Relaxed structures from a DFT study of Co(iPr-amd)2 adsorbed on Al/Co-terminated CoAl(110)

They can include metastable forms and reference structures, such as a clean host or a free molecule. Learned potentials proposed many of the starting structures, and made any amorphous part.

A slab (Al56C16Co57H34N4), relaxed in rev-vdW-DF2 with the first 56 atoms held:
167
Lattice="13.9062 0 0 -4.6354 11.472 0 0 0 25" pbc="T T F"
Al 0 0 6
Al 6.953 0 6
Co 4.635 0.819 6
Co 11.589 0.819 6
Al 2.318 1.639 6
Al 9.271 1.639 6
Co 0 2.458 6
Co 6.953 2.458 6
Al 4.635 3.278 6
Al 11.589 3.278 6
Co 2.318 4.097 6
Co 9.271 4.097 6
Al 0 4.917 6
Al 6.953 4.917 6
Co -2.318 5.736 6
Co 4.635 5.736 6
Al 2.318 6.555 6
Al 9.271 6.555 6
Co 0 7.375 6
Co 6.953 7.375 6
Al -2.318 8.194 6
Al 4.635 8.194 6
Co 2.318 9.014 6
Co 9.271 9.014 6
Al 0 9.833 6
Al 6.953 9.833 6
Co -2.318 10.653 6
Co 4.635 10.653 6
Al 3.477 0 8.007
Al 10.43 0 8.007
Co 1.159 0.819 8.007
Co 8.112 0.819 8.007
Al 5.794 1.639 8.007
Al 12.747 1.639 8.007
Co 3.477 2.458 8.007
Co 10.43 2.458 8.007
Al 1.159 3.278 8.007
Al 8.112 3.278 8.007
Co -1.159 4.097 8.007
Co 5.794 4.097 8.007
Al 3.477 4.917 8.007
Al 10.43 4.917 8.007
Co 1.159 5.736 8.007
Co 8.112 5.736 8.007
Al -1.159 6.555 8.007
Al 5.794 6.555 8.007
Co 3.477 7.375 8.007
Co 10.43 7.375 8.007
Al 1.159 8.194 8.007
Al 8.112 8.194 8.007
Co -1.159 9.014 8.007
Co 5.794 9.014 8.007
Al -3.477 9.833 8.007
Al 3.477 9.833 8.007
Co 1.159 10.653 8.007
Co 8.112 10.653 8.007
Al 0.002 0.001 10.02
Al 6.941 0.01 9.993
Co 4.624 0.828 9.986
Co 11.597 0.806 9.995
Al 2.316 1.64 10.011
Al 9.281 1.631 9.998
Co 0.004 2.461 9.987
Co 6.943 2.482 9.995
Al 11.599 3.274 10.001
Co 2.316 4.107 9.992
Co 9.261 4.115 10.003
Al 0.004 4.917 10.018
Co 4.632 5.72 9.99
Co 11.58 5.741 9.989
Co 0.013 7.368 9.986
Co 6.956 7.389 9.987
Al -2.318 8.194 10.015
Co 2.331 8.995 9.997
Co 9.271 9.009 9.993
Al -0.011 9.836 9.998
Al 6.941 9.835 10.05
Co 4.645 10.629 9.991
Co -2.321 10.651 9.987
Al 4.642 3.273 10.053
Al 6.97 4.909 10.065
Al 9.261 6.542 10.052
Al 2.334 6.567 10.057
Al 4.622 8.2 10.065
Co 1.17 0.827 11.943
Co 8.104 0.821 11.905
Co 10.466 2.452 11.92
Co -1.16 4.09 11.933
Al 5.793 6.554 11.85
Co -1.155 9.019 11.932
Co 1.124 10.659 11.908
Co 3.446 2.436 11.957
Al 8.173 3.214 12.023
Al 3.475 4.871 12.03
Co 1.173 5.74 11.975
Co 10.427 7.374 11.967
Al 1.136 8.225 12.044
Al 8.122 8.212 12.006
Al 3.421 9.897 12.004
Co 8.117 10.656 11.965
Al 10.403 0.015 12.072
Al 5.785 1.638 12.06
Al 12.765 1.647 12.125
Al 1.145 3.264 12.12
Al 10.457 4.886 12.061
Al -1.155 6.556 12.06
Al -3.456 9.854 12.106
Co 5.848 4.136 12.184
Co 5.76 8.979 12.191
Al -1.168 11.465 12.15
Co 8.12 5.675 12.297
Co 3.489 7.44 12.303
H 1.254 5.693 13.878
H 10.441 7.334 13.909
H 7.605 10.337 13.938
N 6.124 4.596 14.108
Co 5.813 6.617 14.111
C 7.554 4.83 14.163
N 7.733 6.218 14.18
N 3.873 6.985 14.206
C 4.045 8.375 14.152
N 5.483 8.637 14.159
H 6.234 1.832 14.383
H 3.169 10.363 14.435
H 8.363 2.849 14.563
H 2.047 9.033 14.665
H 4.416 3.732 14.805
H 9.505 4.161 14.818
C 1.455 6.261 14.823
H 0.992 7.254 14.758
C 3.087 9.337 14.835
C 8.45 3.883 14.93
H 10.57 5.86 14.93
C 10.149 6.872 14.885
H 8.367 7.993 14.931
C 7.303 10.266 15.006
H 5.202 10.532 15.001
H 3.28 5.239 15.095
C 8.644 6.946 15.112
C 5.457 3.756 15.165
C 2.942 6.286 15.154
C 5.897 9.688 15.165
C 5.882 2.286 15.322
H 7.324 11.287 15.416
H 8.071 9.684 15.533
H 0.925 5.686 15.601
H 10.653 7.489 15.648
H 5.013 1.698 15.655
H 3.263 9.402 15.917
H 8.193 3.879 16.001
H 6.683 2.159 16.065
C 5.489 4.413 16.548
H 5.309 5.492 16.473
C 8.345 6.622 16.583
C 3.09 6.753 16.612
C 5.776 9.228 16.625
H 7.27 6.501 16.758
H 2.46 7.628 16.821
H 6.435 8.37 16.807
H 8.857 5.707 16.91
H 4.126 6.998 16.868
H 4.761 8.947 16.921
H 6.454 4.26 17.052
H 4.711 3.97 17.189
H 8.708 7.446 17.216
H 2.76 5.944 17.28
H 6.098 10.047 17.288

A slab (Al56C16Co57H34N4, net moment 2.9 μB), relaxed in rev-vdW-DF2 with the first 56 atoms held:
167
Lattice="13.9062 0 0 -4.6354 11.472 0 0 0 25" pbc="T T F"
Al 0 0 6
Al 6.953 0 6
Co 4.635 0.819 6
Co 11.589 0.819 6
Al 2.318 1.639 6
Al 9.271 1.639 6
Co 0 2.458 6
Co 6.953 2.458 6
Al 4.635 3.278 6
Al 11.589 3.278 6
Co 2.318 4.097 6
Co 9.271 4.097 6
Al 0 4.917 6
Al 6.953 4.917 6
Co -2.318 5.736 6
Co 4.635 5.736 6
Al 2.318 6.555 6
Al 9.271 6.555 6
Co 0 7.375 6
Co 6.953 7.375 6
Al -2.318 8.194 6
Al 4.635 8.194 6
Co 2.318 9.014 6
Co 9.271 9.014 6
Al 0 9.833 6
Al 6.953 9.833 6
Co -2.318 10.653 6
Co 4.635 10.653 6
Al 3.477 0 8.007
Al 10.43 0 8.007
Co 1.159 0.819 8.007
Co 8.112 0.819 8.007
Al 5.794 1.639 8.007
Al 12.747 1.639 8.007
Co 3.477 2.458 8.007
Co 10.43 2.458 8.007
Al 1.159 3.278 8.007
Al 8.112 3.278 8.007
Co -1.159 4.097 8.007
Co 5.794 4.097 8.007
Al 3.477 4.917 8.007
Al 10.43 4.917 8.007
Co 1.159 5.736 8.007
Co 8.112 5.736 8.007
Al -1.159 6.555 8.007
Al 5.794 6.555 8.007
Co 3.477 7.375 8.007
Co 10.43 7.375 8.007
Al 1.159 8.194 8.007
Al 8.112 8.194 8.007
Co -1.159 9.014 8.007
Co 5.794 9.014 8.007
Al -3.477 9.833 8.007
Al 3.477 9.833 8.007
Co 1.159 10.653 8.007
Co 8.112 10.653 8.007
Al 0.003 0.001 10.012
Co 4.626 0.815 9.98
Co 11.596 0.818 9.988
Al 2.313 1.636 10.01
Al 9.279 1.64 10.002
Co 0 2.458 9.989
Co 6.953 2.458 9.987
Al 4.627 3.277 10.002
Al 11.594 3.281 10.01
Co 2.31 4.098 9.989
Co 9.28 4.101 9.98
Al -0.003 4.916 10.012
Al 6.955 4.918 10.018
Co -2.317 5.739 9.991
Co 4.647 5.749 10.027
Al 2.321 6.558 10.022
Al 9.276 6.564 9.999
Co 0.002 7.368 9.994
Co 6.936 7.372 10.023
Al -2.317 8.194 10.019
Al 4.636 8.194 10.031
Co 2.335 9.016 10.023
Co 9.269 9.021 9.993
Al -0.005 9.824 9.999
Al 6.95 9.831 10.021
Co -2.319 10.65 9.991
Co 4.624 10.64 10.027
Al 2.316 11.47 10.018
Co 1.157 0.818 11.937
Co 8.119 0.858 11.93
Co 3.463 2.45 11.931
Co 10.444 2.467 11.93
Co -1.157 4.099 11.938
Co 5.787 4.059 11.93
Co 1.146 5.726 11.944
Co 8.155 5.749 11.911
Co 10.423 7.374 11.943
Co -1.151 9.015 11.943
Co 1.116 10.64 11.912
Co 8.125 10.663 11.943
Co 3.519 7.404 12.012
Co 5.753 8.985 12.012
Al 3.457 0.001 12.128
Al 10.444 0.007 12.058
Al 5.772 1.614 12.056
Al 12.752 1.653 12.122
Al 1.154 3.264 12.122
Al 8.134 3.303 12.056
Al 3.463 4.91 12.059
Al 10.45 4.916 12.128
Al -1.173 6.562 12.125
Al 1.16 8.185 12.084
Al 8.112 8.204 12.083
Al -3.462 9.827 12.125
Al 3.425 9.909 12.35
Al 5.846 6.48 12.35
Co 4.637 8.195 13.986
H 8.014 1.043 14.074
H 5.894 3.876 14.075
H 1.361 5.707 14.337
H 7.914 10.685 14.33
N 5.716 6.598 14.383
N 3.558 9.794 14.382
H 8.055 5.36 14.594
H 1.221 11.032 14.594
H 3.998 5.497 14.663
H 5.278 10.895 14.659
C 6.882 7.111 15.018
C 2.394 9.282 15.019
C 8.325 0.779 15.11
C 5.586 4.141 15.111
C 4.982 5.544 15.163
N 2.41 8.008 15.219
N 6.866 8.385 15.216
C 4.294 10.848 15.161
C 8.003 6.162 15.347
H 0.312 7.755 15.334
H 8.965 8.638 15.326
C 1.273 10.231 15.348
H 9.088 1.516 15.408
H 4.825 3.404 15.413
C 1.26 5.846 15.43
H 8.971 6.68 15.358
H 0.305 9.713 15.361
C 8.016 10.547 15.424
H 0.324 5.358 15.739
H 8.953 11.035 15.731
H 7.448 0.899 15.762
H 6.465 4.021 15.761
C 1.232 7.329 15.782
C 8.045 9.065 15.776
H 2.101 5.331 15.918
H 7.177 11.063 15.913
H 7.854 5.699 16.337
H 1.422 10.695 16.337
C 4.757 5.984 16.612
H 5.017 9.429 16.649
C 4.521 10.409 16.61
H 4.261 6.964 16.651
H 4.119 5.251 17.129
H 5.159 11.142 17.125
H 5.706 6.044 17.168
H 3.573 10.349 17.166
C 1.175 7.53 17.3
C 8.105 8.864 17.295
H 8.194 7.803 17.565
H 1.088 8.592 17.569
H 0.309 6.998 17.72
H 8.972 9.398 17.712
H 2.085 7.131 17.772
H 7.196 9.264 17.768

A slab (Al56C16Co57H34N4, net moment 0.8 μB), relaxed in rev-vdW-DF2 with the first 56 atoms held:
167
Lattice="13.9062 0 0 -4.6354 11.472 0 0 0 25" pbc="T T F"
Al 0 0 6
Al 6.953 0 6
Co 4.635 0.819 6
Co 11.589 0.819 6
Al 2.318 1.639 6
Al 9.271 1.639 6
Co 0 2.458 6
Co 6.953 2.458 6
Al 4.635 3.278 6
Al 11.589 3.278 6
Co 2.318 4.097 6
Co 9.271 4.097 6
Al 0 4.917 6
Al 6.953 4.917 6
Co -2.318 5.736 6
Co 4.635 5.736 6
Al 2.318 6.555 6
Al 9.271 6.555 6
Co 0 7.375 6
Co 6.953 7.375 6
Al -2.318 8.194 6
Al 4.635 8.194 6
Co 2.318 9.014 6
Co 9.271 9.014 6
Al 0 9.833 6
Al 6.953 9.833 6
Co -2.318 10.653 6
Co 4.635 10.653 6
Al 3.477 0 8.007
Al 10.43 0 8.007
Co 1.159 0.819 8.007
Co 8.112 0.819 8.007
Al 5.794 1.639 8.007
Al 12.747 1.639 8.007
Co 3.477 2.458 8.007
Co 10.43 2.458 8.007
Al 1.159 3.278 8.007
Al 8.112 3.278 8.007
Co -1.159 4.097 8.007
Co 5.794 4.097 8.007
Al 3.477 4.917 8.007
Al 10.43 4.917 8.007
Co 1.159 5.736 8.007
Co 8.112 5.736 8.007
Al -1.159 6.555 8.007
Al 5.794 6.555 8.007
Co 3.477 7.375 8.007
Co 10.43 7.375 8.007
Al 1.159 8.194 8.007
Al 8.112 8.194 8.007
Co -1.159 9.014 8.007
Co 5.794 9.014 8.007
Al -3.477 9.833 8.007
Al 3.477 9.833 8.007
Co 1.159 10.653 8.007
Co 8.112 10.653 8.007
Al 6.951 0 10.006
Co 4.612 0.809 10.032
Co 11.598 0.787 10.004
Al 9.262 1.632 9.994
Co 0.009 2.44 9.997
Co 6.957 2.459 9.979
Al 4.643 3.286 9.991
Al 11.575 3.283 9.995
Co 2.325 4.107 9.973
Co 9.258 4.089 9.98
Al 0.006 4.917 9.995
Al 6.948 4.915 10.006
Co -2.316 5.746 9.986
Co 4.638 5.744 9.985
Al 9.268 6.538 9.998
Al 2.329 6.557 10.004
Co -0.01 7.398 9.993
Co 6.948 7.378 9.977
Al -2.298 8.207 10.043
Al 4.635 8.196 10.008
Co 2.308 9.019 9.981
Co 9.272 9.019 10.011
Co 4.644 10.643 9.981
Al 2.315 1.646 10.065
Al -0.026 9.838 10.071
Al 6.964 9.835 10.054
Co -2.312 10.688 10.063
Al 9.27 11.468 10.072
Co 8.117 0.825 11.927
Co 10.385 2.437 11.913
Co 3.527 2.545 11.927
Co -1.153 4.097 11.912
Co 5.788 4.102 11.929
Co 1.168 5.743 11.921
Co 8.101 5.71 11.925
Co 10.427 7.32 11.927
Co 3.489 7.386 11.934
Co 1.186 10.649 11.935
Al 12.667 1.698 11.986
Al 1.195 3.313 12.026
Al -1.128 6.524 12.044
Al 8.095 8.14 12.007
Al 1.186 8.159 12.032
Co 5.784 8.996 11.955
Al -3.471 9.768 11.981
Al 5.828 1.662 12.061
Al 10.419 4.858 12.07
Al 3.485 4.96 12.145
Al 5.792 6.535 12.125
Al 3.487 9.837 12.091
Al 5.763 11.461 12.068
Co 1.076 0.842 12.162
Al 8.092 3.274 12.152
Co 8.158 10.711 12.248
Al 3.486 0.137 12.32
Co -1.148 9.021 12.358
H 10.419 7.098 13.891
C 13.184 0.096 14.109
N 0.543 0.818 14.062
H -0.485 3.437 14.098
N 8.891 10.212 14.078
Co -3.01 10.638 14.107
H 6.282 9.204 14.153
C -0.629 9.807 14.205
N -1.079 11.199 14.247
N -1.779 9.032 14.304
H 1.513 9.986 14.268
H 5.41 1.941 14.5
H 11.767 1.652 14.616
H -0.897 7.151 14.62
H 8.678 8.246 14.595
H 11.125 0.026 14.727
H 1.797 2.269 14.747
H 0.924 8.363 14.681
C 0.711 9.437 14.794
C 12.02 0.626 14.916
C 10.894 6.937 14.891
H 11.092 5.859 14.982
C 8.31 9.199 15.014
C 0.808 1.908 15.071
C -0.108 3.145 15.096
C -1.732 7.738 15.053
C 6.788 9.061 15.13
H 6.168 0.482 15.198
C 5.359 1.213 15.324
C 3.966 0.579 15.414
H 3.263 1.42 15.361
H 0.478 4.002 15.466
H 6.557 8.037 15.462
H 10.14 7.214 15.64
H -0.974 3.013 15.759
H 0.795 9.688 15.862
H 6.348 9.76 15.855
H 12.224 0.615 15.999
H 5.549 1.777 16.252
H 10.004 9.498 16.35
C 8.912 9.383 16.409
H 1.375 0.378 16.527
C 0.911 1.369 16.502
C -1.448 7.896 16.553
H -0.479 8.359 16.765
H -1.654 10.657 16.811
C -0.835 11.386 16.793
H 8.498 10.271 16.907
H -0.075 1.298 16.982
H -1.443 6.892 17.005
H 8.682 8.509 17.038
H 1.519 2.056 17.112
H -2.234 8.479 17.053
H 0.081 10.876 17.12
H 3.585 0.687 17.545

A slab (Al56C16Co57H34N4, net moment 2.5 μB), relaxed in rev-vdW-DF2 with the first 56 atoms held:
167
Lattice="13.9062 0 0 -4.6354 11.472 0 0 0 25" pbc="T T F"
Al 0 0 6
Al 6.953 0 6
Co 4.635 0.819 6
Co 11.589 0.819 6
Al 2.318 1.639 6
Al 9.271 1.639 6
Co 0 2.458 6
Co 6.953 2.458 6
Al 4.635 3.278 6
Al 11.589 3.278 6
Co 2.318 4.097 6
Co 9.271 4.097 6
Al 0 4.917 6
Al 6.953 4.917 6
Co -2.318 5.736 6
Co 4.635 5.736 6
Al 2.318 6.555 6
Al 9.271 6.555 6
Co 0 7.375 6
Co 6.953 7.375 6
Al -2.318 8.194 6
Al 4.635 8.194 6
Co 2.318 9.014 6
Co 9.271 9.014 6
Al 0 9.833 6
Al 6.953 9.833 6
Co -2.318 10.653 6
Co 4.635 10.653 6
Al 3.477 0 8.007
Al 10.43 0 8.007
Co 1.159 0.819 8.007
Co 8.112 0.819 8.007
Al 5.794 1.639 8.007
Al 12.747 1.639 8.007
Co 3.477 2.458 8.007
Co 10.43 2.458 8.007
Al 1.159 3.278 8.007
Al 8.112 3.278 8.007
Co -1.159 4.097 8.007
Co 5.794 4.097 8.007
Al 3.477 4.917 8.007
Al 10.43 4.917 8.007
Co 1.159 5.736 8.007
Co 8.112 5.736 8.007
Al -1.159 6.555 8.007
Al 5.794 6.555 8.007
Co 3.477 7.375 8.007
Co 10.43 7.375 8.007
Al 1.159 8.194 8.007
Al 8.112 8.194 8.007
Co -1.159 9.014 8.007
Co 5.794 9.014 8.007
Al -3.477 9.833 8.007
Al 3.477 9.833 8.007
Co 1.159 10.653 8.007
Co 8.112 10.653 8.007
Al 0.002 0.003 10.014
Al 6.949 0 10.01
Co 4.634 0.823 9.99
Co 11.601 0.837 10.018
Al 2.319 1.646 10.001
Al 9.279 1.647 10.027
Co -0.017 2.452 10.016
Co 6.956 2.454 9.992
Al 4.637 3.28 10.017
Al 11.589 3.275 10.045
Co 2.316 4.106 9.995
Co 9.292 4.101 10.024
Al -0.009 4.908 10.027
Al 6.95 4.91 10.001
Co 4.636 5.735 9.99
Co 11.575 5.721 10.022
Al 2.321 6.557 10.012
Al 9.269 6.554 10.02
Co 0.007 7.372 9.989
Co 6.947 7.372 9.983
Al -2.312 8.194 10.004
Al 4.631 8.192 10.008
Co 2.318 9.016 9.989
Co 9.273 9.01 9.985
Al 0.004 9.837 10.011
Al 6.946 9.832 9.995
Co -2.312 10.654 9.984
Co 4.626 10.653 9.984
Co 1.184 0.828 11.916
Co 8.095 0.809 11.937
Co 3.467 2.461 11.938
Co 5.804 4.101 11.943
Co 1.171 5.748 11.947
Co 8.076 5.724 11.916
Co 3.479 7.38 11.934
Co 10.433 7.407 11.932
Co -1.152 9.02 11.93
Co 5.781 9.013 11.922
Co 8.096 10.638 11.906
Co 1.16 10.661 11.939
Al 10.413 0.007 12.04
Co 10.486 2.475 12.05
Co -1.205 4.043 12.018
Al -1.15 6.549 12.046
Al 3.489 -0.001 12.119
Al 5.778 1.648 12.118
Al 1.148 3.284 12.075
Al 8.119 3.266 12.079
Al 3.495 4.913 12.116
Al 5.782 6.56 12.13
Al 1.162 8.216 12.108
Al 8.091 8.188 12.074
Al 3.471 9.828 12.13
Al -3.477 9.859 12.076
Al 10.389 4.969 12.362
Al 12.804 1.562 12.464
H 10.327 7.589 14.034
Co 11.56 3.194 14.107
H 0.989 5.89 14.176
H 6.805 10.581 14.252
N 10.551 4.887 14.363
N 12.795 1.7 14.525
H 1.255 0.54 14.591
H 8.053 1.188 14.564
H -1.647 6.031 14.572
H 10.388 0.469 14.724
H 8.086 5.8 14.676
C 0.093 2.312 14.996
H 2.221 1.945 15.084
C 9.521 4.29 15.138
C 11.3 5.955 15.116
C 10.624 7.322 15.073
C 6.565 11.282 15.069
N 0.051 3.587 15.167
H 2.152 3.899 15.157
C 1.277 1.413 15.264
H 7.026 2.435 15.299
C 1.15 5.779 15.269
N 9.834 3.075 15.443
H -2.575 8.097 15.41
C 12.431 0.595 15.487
C 7.764 1.651 15.524
C 8.292 5.079 15.482
H 2.084 6.306 15.515
H 8.639 11.353 15.482
C 1.243 4.307 15.644
H 7.412 4.437 15.6
H 9.719 7.375 15.697
H 0.315 6.279 15.781
H 6.19 10.677 15.91
H 7.268 0.879 16.133
H 1.286 1.05 16.305
C 8.993 2.178 16.265
H 8.439 5.641 16.42
H 9.632 1.306 16.457
H -1.785 4.582 16.599
C 11.608 5.552 16.56
C 12.296 1.157 16.911
H 11.58 1.989 16.935
H -1.642 6.309 17.014
C 1.387 4.144 17.162
H 10.694 5.502 17.173
H 13.252 1.538 17.297
H 1.535 3.093 17.45
H 2.252 4.721 17.522
H 11.95 0.368 17.596
C 8.662 2.77 17.64
H 7.903 3.562 17.593
H 0.487 4.517 17.673
H 9.565 3.181 18.117
H 8.271 1.972 18.288
